Relaxed structures from a DFT study of these cases:
- an O vacancy with added S near the interface of amorphous HfO2 on amorphous InGa3Zn2O8
- an O vacancy near the interface of amorphous HfO2 on amorphous InGa3Zn2O8

They can include metastable forms and reference structures, such as a clean host or a free molecule. Learned potentials proposed many of the starting structures, and made any amorphous part.

A periodic cell (Ga30Hf40In10O159SZn20, charge +2), relaxed in r2SCAN:
260
Lattice="11 0 0 0 11 0 0 0 25.96" pbc="T T T"
O 6.265 8.422 0.014
Ga 0.851 4.858 0.199
O 0.616 1.338 0.366
Ga 1.801 9.363 0.54
O 4.504 5.744 0.738
O 4.262 10.989 0.665
O 0.498 8.085 0.85
O 3.429 8.456 0.922
Zn 4.766 1.888 0.972
O 10.264 5.839 0.954
In 9.734 2.435 1.079
O 7.696 9.97 1.323
Zn 7.28 0.855 1.707
O 1.818 5.519 1.69
O 7.167 5.855 1.698
Zn 7.071 7.968 1.769
In 9.789 9.81 1.809
O 1.047 10.377 1.929
Ga 1.403 1.296 2.109
O 6.213 2.608 2.14
Zn 5.702 4.566 2.064
Ga 4.486 9.759 2.088
O 3.155 2.026 2.167
Ga 0.498 6.784 2.281
O 9.017 7.779 2.318
O 0.596 3.039 2.369
O 9.345 0.855 2.456
O 8.903 3.721 2.545
Ga 8.885 5.607 2.505
In 3.458 6.754 2.465
Zn 2.615 3.837 2.691
O 5.223 8.056 2.861
O 5.763 0.037 2.966
O 1.701 7.851 3.188
O 4.237 4.867 3.377
O 3.347 10.154 3.491
Zn 7.554 2.864 3.599
O 10.57 5.804 3.569
Zn 4.066 1.008 3.668
Ga 1.502 9.667 3.713
Ga 0.148 4.068 3.868
O 10.314 9.624 3.982
O 1.167 0.744 4.051
O 8.142 6.044 4.268
Ga 6.737 10.599 4.434
In 10.079 0.779 4.477
In 9.064 7.927 4.462
O 1.879 4.257 4.576
Ga 5.469 7.826 4.702
O 7.101 8.843 4.697
O 8.011 0.919 4.91
O 3.469 6.857 4.862
O 10.226 2.932 4.992
O 6.636 3.513 5.114
Ga 3.463 5.005 5.156
O 3.696 1.942 5.253
Ga 7.209 5.166 5.53
O 1.637 9.357 5.602
O 5.864 6.38 5.734
O 5.864 0.17 5.962
In 1.927 1.17 5.977
Zn 5.08 2.858 6.137
Ga 2.749 8.017 6.059
O 9.729 7.881 6.438
O 4.566 8.633 6.354
O 10.804 0.302 6.557
Zn 10.992 9.311 6.634
Ga 7.44 1.047 6.713
Ga 10.479 3.323 6.755
O 4.081 4.481 6.855
Ga 4.746 10.32 7.101
O 10.522 5.091 7.192
O 1.112 2.624 7.255
O 7.933 5.172 7.258
O 3.062 0.007 7.425
Zn 5.565 7.167 7.425
O 9.111 2.265 7.533
O 6.308 2.252 7.55
Ga 9.155 6.554 7.56
O 2.069 7.384 7.659
O 8.288 10.707 7.759
Zn 0.977 5.818 8.043
Ga 9.894 0.583 8.193
O 7.347 7.587 8.224
In 7.731 3.538 8.578
O 0.411 9.775 8.647
O 5.765 10.311 8.636
Ga 4.219 4.566 8.761
Ga 7.444 9.359 8.819
Zn 1.819 2.432 8.948
Ga 2.208 10.262 8.883
O 4.537 6.572 9.007
Zn 5.482 1.395 9.142
O 10.248 6.865 9.136
O 3.796 2.758 9.188
Ga 2.802 7.324 9.41
O 6.052 4.544 9.537
O 2.316 5.352 9.452
O 3.46 9.094 9.566
O 2.016 0.673 10.016
O 9.856 0.946 10.033
O 7.164 1.995 10.018
Ga 10.726 8.642 9.976
In 6.442 6.562 10.089
O 8.944 9.291 10.075
O 8.922 4.121 10.351
O 6.411 8.704 10.54
O 0.921 2.954 10.6
Ga 9.631 5.821 10.589
O 1.342 7.781 10.609
Ga 4.859 9.768 10.678
O 4.939 0.591 10.84
Ga 8.251 0.89 11.002
Zn 0.461 0.48 11.109
Ga 1.679 4.54 11.066
O 8.243 6.844 11.097
In 3.403 1.881 11.208
Zn 7.045 3.466 11.325
O 3.455 4.01 11.551
O 0.065 5.306 11.637
Ga 8.017 8.755 11.65
O 0.089 9.611 11.837
In 10.125 3.111 11.988
O 5.516 6.148 12.144
O 7.741 10.63 12.221
O 4.428 9.157 12.384
O 8.164 2.145 12.462
Ga 1.171 8.103 12.489
Ga 3.878 5.327 12.67
O 10.937 1.329 12.8
S 6.65 5.031 12.836
O 2.396 6.444 12.843
O 2.846 0.913 12.941
O 1.362 3.719 13.271
O 10.686 7.34 13.344
Zn 5.833 8.275 13.332
O 7.702 8.181 13.352
Zn 10.353 10.439 13.439
Zn 3.459 10.181 13.66
O 9.724 4.182 13.786
Hf 0.293 5.465 13.833
Hf 7.415 0.853 14.096
Hf 1.56 1.929 14.089
O 2.061 8.674 14.109
O 4.202 5.301 14.474
Zn 8.98 7.418 14.576
O 5.733 2.152 14.669
O 8.929 10.717 14.731
Hf 3.172 7.103 14.867
O 4.961 8.012 15.013
O 0.562 10.881 14.993
Hf 5.596 4.076 15.207
O 6.097 10.665 15.226
O 8.474 2.168 15.318
O 1.645 5.745 15.348
O 3.055 2.498 15.466
O 10.043 5.948 15.551
O 3.277 10.608 15.552
O 0.418 2.254 15.739
O 7.259 5.041 15.684
Hf 9.098 4.108 15.834
Hf 9.964 0.897 16.091
Hf 4.576 1.028 16.103
O 7.964 7.933 16.167
Hf 1.453 9.558 16.252
Hf 6.199 8.926 16.506
O 2.668 7.795 16.678
O 10.961 8.097 16.682
O 10.928 4.155 17.044
Hf 1.833 3.039 17.149
O 5.269 4.035 17.114
Hf 0.642 6.198 17.08
O 10.305 10.406 17.441
O 5.923 1.258 17.591
O 5.495 7.237 17.568
O 8.438 4.3 17.743
Hf 9.162 8.54 17.754
O 9.506 1.839 17.86
O 3.478 1.907 17.876
Hf 6.861 5.678 17.875
O 7.57 9.821 17.869
O 2.17 10.167 17.933
O 2.155 4.886 17.993
O 4.989 9.752 17.983
Hf 3.679 8.144 18.507
O 1.034 1.856 18.552
O 8.245 6.907 18.692
Hf 5.252 2.862 18.848
Hf 10.066 3.67 18.922
O 10.738 5.808 18.91
O 1.656 7.581 19.034
Hf 6.421 0.001 19.243
Hf 10.073 0.435 19.242
Hf 2.671 0.567 19.348
O 6.103 4.778 19.466
O 10.136 8.512 19.548
O 3.839 6.483 19.676
O 6.919 2.12 19.79
Hf 1.774 5.675 19.938
O 4.628 0.989 19.989
O 3.262 9.48 20.123
O 8.373 10.843 20.13
O 0.772 10.847 20.189
O 0.724 3.945 20.326
O 8.867 4.559 20.281
O 9.873 2.101 20.43
O 4.167 3.485 20.452
Hf 9.466 6.537 20.48
Hf 0.961 8.829 20.563
O 6.144 9.802 20.934
O 2.358 1.656 21.146
Hf 4.728 5.363 21.219
Hf 7.586 3.308 21.287
O 0.401 6.828 21.28
O 8.054 7.726 21.323
Hf 0.545 2.318 21.539
O 2.651 5.632 21.755
Hf 8.106 9.669 21.823
Hf 4.375 9.09 21.892
O 10.28 9.5 21.948
Hf 4.195 2.058 22.041
O 6.629 4.942 22.009
O 5.289 7.221 22.019
O 2.284 8.471 22.17
O 4.226 0.006 22.532
O 6.215 2.178 22.499
O 9.134 5.764 22.489
O 8.702 2.842 22.908
O 4.231 4.014 22.92
Hf 7.232 6.72 22.964
O 0.474 3.509 23.125
Hf 1.623 6.791 23.102
O 0.426 0.963 23.227
O 7.174 8.753 23.487
O 8.672 10.791 23.5
Hf 10.669 10.179 23.765
Hf 9.657 4.395 23.861
O 3.165 1.749 24.03
O 0.321 8.224 23.983
O 4.267 8.951 24.027
Hf 7.099 2.221 24.402
O 3.089 6.382 24.422
O 0.299 5.809 24.522
O 5.78 5.992 24.47
Hf 3.912 10.887 24.568
O 6.059 0.34 24.696
Hf 1.259 2.205 24.666
Hf 4.13 4.503 24.817
O 8.446 6.639 24.752
O 1.903 10.308 24.944
O 8.024 3.954 25.038
Hf 7.489 9.985 25.156
O 5.422 3.023 25.407
Hf 10.177 7.372 25.407
Hf 4.623 7.478 25.364
O 10.661 3.509 25.519
O 2.318 3.841 25.49
O 9.598 9.439 25.512
Zn 7.192 5.498 25.798
O 8.201 1.298 25.881

A periodic cell (Ga30Hf40In10O159SZn20, charge +2), relaxed in r2SCAN:
260
Lattice="11 0 0 0 11 0 0 0 25.96" pbc="T T T"
O 6.3 8.409 0.025
Ga 0.872 4.843 0.201
O 0.613 1.322 0.371
Ga 1.818 9.35 0.552
O 4.525 5.739 0.742
O 4.292 10.988 0.659
O 0.496 8.088 0.859
O 3.452 8.455 0.908
Zn 4.768 1.892 0.973
O 10.283 5.837 0.959
In 9.732 2.433 1.081
O 7.692 9.962 1.335
Zn 7.27 0.847 1.712
O 1.846 5.514 1.68
O 7.19 5.863 1.695
Zn 7.097 7.959 1.768
In 9.825 9.804 1.808
O 1.079 10.377 1.937
Ga 1.414 1.301 2.113
O 6.236 2.61 2.137
Zn 5.725 4.57 2.083
Ga 4.513 9.767 2.081
O 3.169 2.033 2.167
Ga 0.536 6.778 2.279
O 9.007 7.794 2.311
O 0.601 3.043 2.369
O 9.339 0.845 2.451
O 8.899 3.719 2.543
Ga 8.912 5.605 2.51
In 3.488 6.764 2.466
Zn 2.647 3.844 2.695
O 5.25 8.079 2.847
O 5.794 0.064 2.967
O 1.739 7.863 3.155
O 4.26 4.891 3.377
O 3.382 10.162 3.488
Zn 7.581 2.84 3.629
O 10.599 5.81 3.562
Zn 4.068 1.014 3.684
Ga 1.536 9.67 3.725
Ga 0.184 4.078 3.877
O 1.192 0.761 4.05
O 10.327 9.631 3.962
O 8.174 6.061 4.249
In 10.104 0.794 4.481
In 9.069 7.952 4.473
Ga 6.762 10.646 4.457
O 1.916 4.266 4.564
Ga 5.459 7.886 4.702
O 7.113 8.884 4.686
O 8.033 0.981 4.904
O 3.476 6.897 4.867
O 10.255 2.968 5.011
O 6.624 3.549 5.091
Ga 3.483 5.053 5.163
O 3.701 1.957 5.258
Ga 7.217 5.199 5.504
O 1.652 9.337 5.59
O 5.885 6.424 5.693
O 5.895 0.234 5.971
In 1.918 1.226 6.004
Zn 5.075 2.899 6.139
Ga 2.77 8.023 6.12
O 4.59 8.684 6.34
O 9.757 7.9 6.43
O 10.83 0.323 6.519
Zn 0.029 9.317 6.646
Ga 7.49 1.107 6.74
Ga 10.474 3.395 6.779
O 4.093 4.517 6.836
Ga 4.745 10.378 7.088
O 7.947 5.218 7.218
O 1.073 2.636 7.309
O 10.541 5.134 7.305
O 3.049 0.027 7.397
Zn 5.672 7.21 7.399
O 6.321 2.322 7.543
O 9.109 2.291 7.515
Ga 9.133 6.627 7.596
O 2.054 7.432 7.707
O 8.332 10.754 7.763
Ga 9.969 0.607 8.186
O 7.413 7.652 8.206
Zn 0.938 5.889 8.269
In 7.742 3.615 8.564
O 0.386 9.847 8.631
O 5.772 10.423 8.613
Ga 4.227 4.66 8.762
Ga 7.449 9.419 8.818
O 4.569 6.627 8.88
Ga 2.199 10.334 8.888
Zn 1.762 2.652 9.016
Zn 5.495 1.527 9.127
O 3.8 2.854 9.126
O 10.206 6.93 9.188
Ga 2.862 7.384 9.449
O 6.061 4.584 9.567
O 2.373 5.472 9.602
O 3.474 9.174 9.556
O 1.991 0.767 9.982
O 9.989 1.014 10.02
O 7.255 1.948 9.968
Ga 10.708 8.718 9.985
O 8.929 9.392 10.106
In 6.328 6.622 10.191
O 8.923 4.137 10.305
O 6.415 8.82 10.459
Ga 9.56 5.851 10.625
O 1.331 7.878 10.575
Ga 4.886 9.914 10.605
O 4.897 0.748 10.759
O 1.219 3.144 10.781
Ga 8.373 0.822 10.941
O 8.171 6.88 11.133
Zn 0.548 0.471 11.182
In 3.351 2.06 11.159
Zn 7.252 3.376 11.294
Ga 1.873 4.842 11.439
O 3.615 4.09 11.67
O 10.945 5.287 11.676
Ga 7.947 8.802 11.652
O 4.998 6.78 11.831
O 0.045 9.634 11.828
In 10.321 3.113 12.023
O 7.672 10.665 12.188
O 8.422 2.046 12.401
O 4.511 9.487 12.366
Ga 1.101 8.075 12.464
Ga 4.756 5.145 12.562
O 2.062 6.366 12.782
O 2.95 1.081 12.93
O 0.123 1.314 12.901
S 6.763 4.417 13.12
Zn 5.644 8.132 13.136
O 1.341 3.806 13.323
O 7.549 8.213 13.342
O 10.556 7.428 13.377
Zn 10.321 10.45 13.437
Zn 3.381 10.292 13.599
O 9.741 4.115 13.841
Hf 0.18 5.524 13.853
O 2.101 8.68 13.998
Hf 7.382 0.876 14.062
Hf 1.757 2.088 14.139
O 4.183 5.276 14.346
Zn 8.964 7.58 14.526
Hf 3.104 6.972 14.671
O 8.822 10.721 14.691
O 5.68 1.961 14.88
O 4.889 7.937 14.911
O 0.271 10.534 15.111
O 6.124 10.53 15.206
O 8.483 2.149 15.311
O 1.572 5.752 15.326
Hf 5.192 3.851 15.354
O 3.019 10.837 15.424
O 3.165 2.873 15.511
O 9.933 5.95 15.576
O 0.657 1.941 15.826
Hf 8.869 4.159 15.758
O 6.971 4.954 15.823
Hf 9.934 0.84 16.079
O 7.996 7.933 16.136
Hf 1.496 9.441 16.18
Hf 4.696 0.625 16.271
Hf 6.158 8.767 16.361
O 2.686 7.714 16.566
O 10.931 8.072 16.776
O 10.893 4.046 16.949
Hf 0.547 6.137 17.038
Hf 1.848 2.975 17.202
O 5.13 4.036 17.296
O 4.726 9.813 17.474
O 9.96 10.392 17.522
O 5.459 7.227 17.601
O 6.012 1.204 17.701
O 8.403 4.278 17.739
Hf 9.066 8.503 17.804
O 3.472 1.766 17.872
O 9.546 1.844 17.86
Hf 6.765 5.583 17.904
O 2.061 10.098 17.92
O 2.094 4.846 17.981
O 7.328 9.615 17.994
Hf 3.639 8.097 18.404
O 1.027 1.791 18.657
O 8.181 6.829 18.706
Hf 5.236 2.775 18.911
Hf 10.048 3.643 18.865
O 10.72 5.752 18.892
O 1.672 7.543 19.035
Hf 10.147 0.465 19.237
Hf 6.534 0.009 19.334
Hf 2.674 0.474 19.353
O 6.126 4.667 19.568
O 3.839 6.407 19.631
O 10.104 8.405 19.582
O 6.952 2.07 19.865
Hf 1.779 5.636 19.908
O 4.649 0.935 20.017
O 3.429 9.434 20.021
O 8.447 10.805 20.141
O 0.795 10.753 20.209
O 0.729 3.926 20.322
O 8.858 4.516 20.26
O 9.859 2.098 20.46
O 4.115 3.436 20.469
Hf 9.446 6.48 20.457
Hf 0.901 8.75 20.543
O 6.198 9.792 20.985
O 2.355 1.583 21.154
Hf 4.729 5.322 21.208
Hf 7.603 3.307 21.305
O 0.394 6.765 21.288
O 8.062 7.687 21.341
Hf 0.557 2.322 21.521
O 2.668 5.612 21.741
Hf 8.155 9.628 21.84
Hf 4.401 9.055 21.854
Hf 4.178 2.015 22.049
O 5.301 7.191 22.003
O 10.295 9.445 21.978
O 6.616 4.912 22.062
O 2.305 8.44 22.102
O 6.196 2.166 22.523
O 9.122 5.696 22.47
O 4.217 10.963 22.528
O 4.216 3.99 22.927
O 8.679 2.826 22.955
Hf 7.243 6.681 22.96
O 0.465 3.488 23.134
Hf 1.643 6.776 23.082
O 0.432 0.945 23.232
O 7.224 8.716 23.516
O 8.697 10.776 23.509
Hf 10.701 10.161 23.776
Hf 9.652 4.381 23.89
O 3.168 1.715 24.034
O 0.367 8.209 23.998
O 4.288 8.918 24.016
Hf 7.09 2.201 24.4
O 3.108 6.369 24.419
O 0.323 5.792 24.521
O 5.8 5.979 24.483
Hf 3.92 10.853 24.558
O 6.066 0.313 24.676
Hf 1.26 2.186 24.663
O 8.494 6.552 24.737
Hf 4.134 4.492 24.817
O 1.912 10.288 24.949
O 8.048 3.896 25.111
Hf 7.51 9.981 25.142
O 5.424 3.011 25.407
Hf 10.201 7.35 25.402
Hf 4.64 7.463 25.36
O 10.679 3.498 25.533
O 2.333 3.819 25.491
O 9.608 9.417 25.52
Zn 7.203 5.463 25.802
O 8.182 1.24 25.902

A periodic cell (Ga30Hf40In10O159SZn20, charge +3, net moment 1 μB), relaxed in r2SCAN:
260
Lattice="11 0 0 0 11 0 0 0 25.96" pbc="T T T"
O 6.332 8.413 0.053
Ga 0.86 4.853 0.207
O 0.597 1.32 0.354
Ga 1.819 9.343 0.54
O 4.527 5.752 0.738
O 4.287 10.986 0.656
O 0.5 8.078 0.858
O 3.456 8.454 0.91
Zn 4.743 1.902 0.959
O 10.264 5.844 0.97
In 9.734 2.416 1.083
O 7.64 9.983 1.324
Zn 7.23 0.869 1.715
O 1.839 5.51 1.685
O 7.19 5.851 1.695
Zn 7.079 7.915 1.793
In 9.835 9.794 1.808
O 1.077 10.372 1.92
Ga 1.409 1.294 2.101
O 6.222 2.592 2.135
Zn 5.728 4.555 2.091
Ga 4.505 9.761 2.08
O 3.159 2.027 2.159
Ga 0.536 6.769 2.287
O 8.976 7.827 2.297
O 9.306 0.807 2.445
O 0.59 3.029 2.37
O 8.885 3.689 2.536
Ga 8.909 5.567 2.509
In 3.489 6.751 2.472
Zn 2.64 3.835 2.699
O 5.253 8.068 2.853
O 5.798 0.054 2.963
O 1.736 7.856 3.165
O 4.262 4.87 3.371
O 3.379 10.158 3.484
Zn 7.581 2.822 3.639
O 10.586 5.798 3.56
Zn 4.074 1.013 3.673
Ga 1.528 9.667 3.714
Ga 0.185 4.063 3.886
O 1.179 0.737 4.036
O 10.339 9.607 3.957
O 8.157 6.048 4.239
In 10.099 0.767 4.49
In 9.079 7.926 4.471
Ga 6.761 10.616 4.452
O 1.913 4.277 4.56
Ga 5.479 7.851 4.712
O 7.124 8.856 4.676
O 8.032 0.946 4.91
O 3.492 6.869 4.852
O 10.244 2.935 4.994
O 6.601 3.542 5.066
Ga 3.499 5.019 5.165
O 3.695 1.937 5.251
Ga 7.218 5.171 5.507
O 1.662 9.351 5.589
O 5.893 6.401 5.72
O 5.889 0.186 5.966
In 1.937 1.138 5.99
Zn 5.086 2.848 6.138
Ga 2.782 8.021 6.074
O 4.599 8.636 6.35
O 9.759 7.871 6.432
O 10.829 0.284 6.533
Ga 7.486 1.037 6.745
Zn 0.033 9.288 6.658
Ga 10.503 3.331 6.766
O 4.116 4.485 6.845
Ga 4.769 10.321 7.105
O 10.513 5.089 7.234
O 7.928 5.18 7.232
O 1.125 2.603 7.253
Zn 5.647 7.152 7.438
O 3.078 10.987 7.423
O 9.145 2.246 7.527
O 6.343 2.274 7.524
Ga 9.117 6.593 7.591
O 2.074 7.416 7.665
O 8.341 10.695 7.773
Zn 0.941 5.874 8.093
Ga 9.957 0.565 8.207
O 7.404 7.586 8.24
In 7.769 3.552 8.549
O 0.422 9.814 8.649
O 5.809 10.338 8.612
Ga 4.231 4.582 8.765
Ga 7.465 9.356 8.848
Ga 2.239 10.269 8.909
Zn 1.827 2.455 8.955
O 4.573 6.546 8.962
Zn 5.54 1.396 9.116
O 3.815 2.782 9.15
O 10.239 6.895 9.149
Ga 2.843 7.334 9.408
O 2.324 5.388 9.453
O 6.097 4.51 9.62
O 3.512 9.102 9.563
O 7.258 1.947 9.948
O 2.063 0.696 10.024
Ga 10.741 8.685 9.999
O 9.942 0.954 10.051
O 8.957 9.301 10.116
In 6.38 6.55 10.225
O 8.931 4.128 10.345
O 6.436 8.747 10.52
O 0.966 2.99 10.614
Ga 9.616 5.843 10.595
O 1.367 7.826 10.585
Ga 4.887 9.809 10.704
O 4.986 0.639 10.814
Ga 8.309 0.844 10.965
Ga 1.71 4.595 11.092
Zn 0.546 0.503 11.169
In 3.47 1.955 11.169
Zn 7.137 3.446 11.24
O 8.223 6.821 11.168
O 3.485 4.069 11.534
O 0.063 5.329 11.611
Ga 8 8.745 11.685
O 0.117 9.641 11.829
In 10.181 3.08 11.952
O 5.28 6.542 12.027
O 7.765 10.631 12.219
O 8.221 2.111 12.42
O 4.465 9.294 12.417
Ga 1.193 8.116 12.473
Ga 3.964 5.44 12.589
O 2.329 6.447 12.817
O 2.92 1.042 12.925
O 0.034 1.346 12.88
S 6.568 4.538 13.093
Zn 5.747 8.08 13.25
O 1.399 3.782 13.259
O 10.671 7.392 13.322
O 7.653 8.209 13.393
Zn 10.305 10.426 13.42
Zn 3.435 10.265 13.633
O 9.769 4.153 13.732
Hf 0.282 5.505 13.779
Hf 7.399 0.838 14.062
Hf 1.684 2.049 14.092
O 2.078 8.703 14.092
O 4.135 5.339 14.425
Zn 8.994 7.499 14.555
O 8.852 10.692 14.736
O 5.686 1.938 14.802
Hf 3.137 7.094 14.831
O 4.94 7.967 15.009
O 0.349 10.66 15.051
O 6.136 10.534 15.238
O 8.521 2.14 15.259
Hf 5.11 3.808 15.271
O 1.594 5.778 15.319
O 7.025 4.804 15.365
O 3.162 2.843 15.48
O 9.974 5.948 15.479
O 3.067 10.804 15.468
Hf 8.946 4.123 15.663
O 0.621 2.032 15.813
Hf 9.949 0.859 16.074
O 7.979 7.844 16.216
Hf 1.451 9.517 16.22
Hf 4.714 0.649 16.273
Hf 6.208 8.818 16.438
O 2.652 7.794 16.659
O 10.906 8.09 16.734
O 10.859 4.09 16.938
Hf 0.518 6.148 16.994
Hf 1.838 3.018 17.187
O 5.3 4.109 17.196
O 10.096 10.424 17.52
O 8.322 4.415 17.57
O 4.802 9.9 17.588
O 6.026 1.287 17.686
O 5.445 7.301 17.657
O 9.502 1.893 17.848
Hf 9.105 8.543 17.817
O 3.485 1.871 17.882
O 2.1 10.164 17.94
O 2.071 4.894 17.967
Hf 6.757 5.708 17.976
O 7.422 9.72 17.968
Hf 3.618 8.186 18.475
O 1.017 1.84 18.63
Hf 9.998 3.709 18.84
O 8.161 6.924 18.774
Hf 5.25 2.86 18.874
O 10.684 5.821 18.857
O 1.647 7.634 19.08
Hf 10.126 0.527 19.243
Hf 6.514 0.071 19.317
Hf 2.673 0.552 19.36
O 6.057 4.809 19.546
O 10.095 8.467 19.603
O 3.793 6.479 19.659
O 6.936 2.157 19.86
Hf 1.751 5.714 19.901
O 4.653 0.995 20.008
O 3.392 9.516 20.074
O 8.76 4.575 20.153
O 0.777 10.832 20.215
O 8.431 10.873 20.156
O 0.662 3.991 20.283
O 9.828 2.176 20.453
O 4.142 3.48 20.46
Hf 9.441 6.513 20.461
Hf 0.89 8.826 20.587
O 6.191 9.821 20.966
O 2.348 1.67 21.151
Hf 4.689 5.366 21.22
Hf 7.633 3.333 21.336
O 0.374 6.816 21.297
O 8.083 7.719 21.373
Hf 0.541 2.391 21.513
O 2.619 5.619 21.742
Hf 8.144 9.665 21.837
Hf 4.399 9.094 21.872
Hf 4.185 2.059 22.041
O 6.595 4.927 22.043
O 5.3 7.221 22.013
O 10.291 9.501 21.989
O 2.301 8.468 22.133
O 9.096 5.641 22.418
O 4.213 0.002 22.529
O 6.206 2.194 22.524
O 4.205 4.019 22.929
Hf 7.232 6.686 22.945
O 8.684 2.831 22.986
O 0.453 3.53 23.133
Hf 1.628 6.795 23.085
O 0.422 0.977 23.22
O 7.213 8.732 23.52
O 8.684 10.803 23.518
Hf 10.697 10.195 23.793
Hf 9.631 4.416 23.917
O 3.155 1.743 24.039
O 0.329 8.227 23.997
O 4.307 8.951 24.029
Hf 7.077 2.208 24.403
O 3.111 6.402 24.42
O 0.314 5.815 24.535
O 5.804 6 24.482
Hf 3.902 10.884 24.559
O 6.051 0.333 24.669
Hf 1.246 2.213 24.653
O 8.513 6.503 24.7
Hf 4.122 4.505 24.821
O 1.9 10.287 24.938
O 8.04 3.884 25.142
Hf 7.497 10.004 25.12
O 5.412 3.023 25.406
Hf 10.183 7.366 25.411
Hf 4.64 7.476 25.356
O 10.67 3.507 25.539
O 2.322 3.84 25.488
O 9.588 9.433 25.54
Zn 7.19 5.461 25.799
O 8.159 1.218 25.922
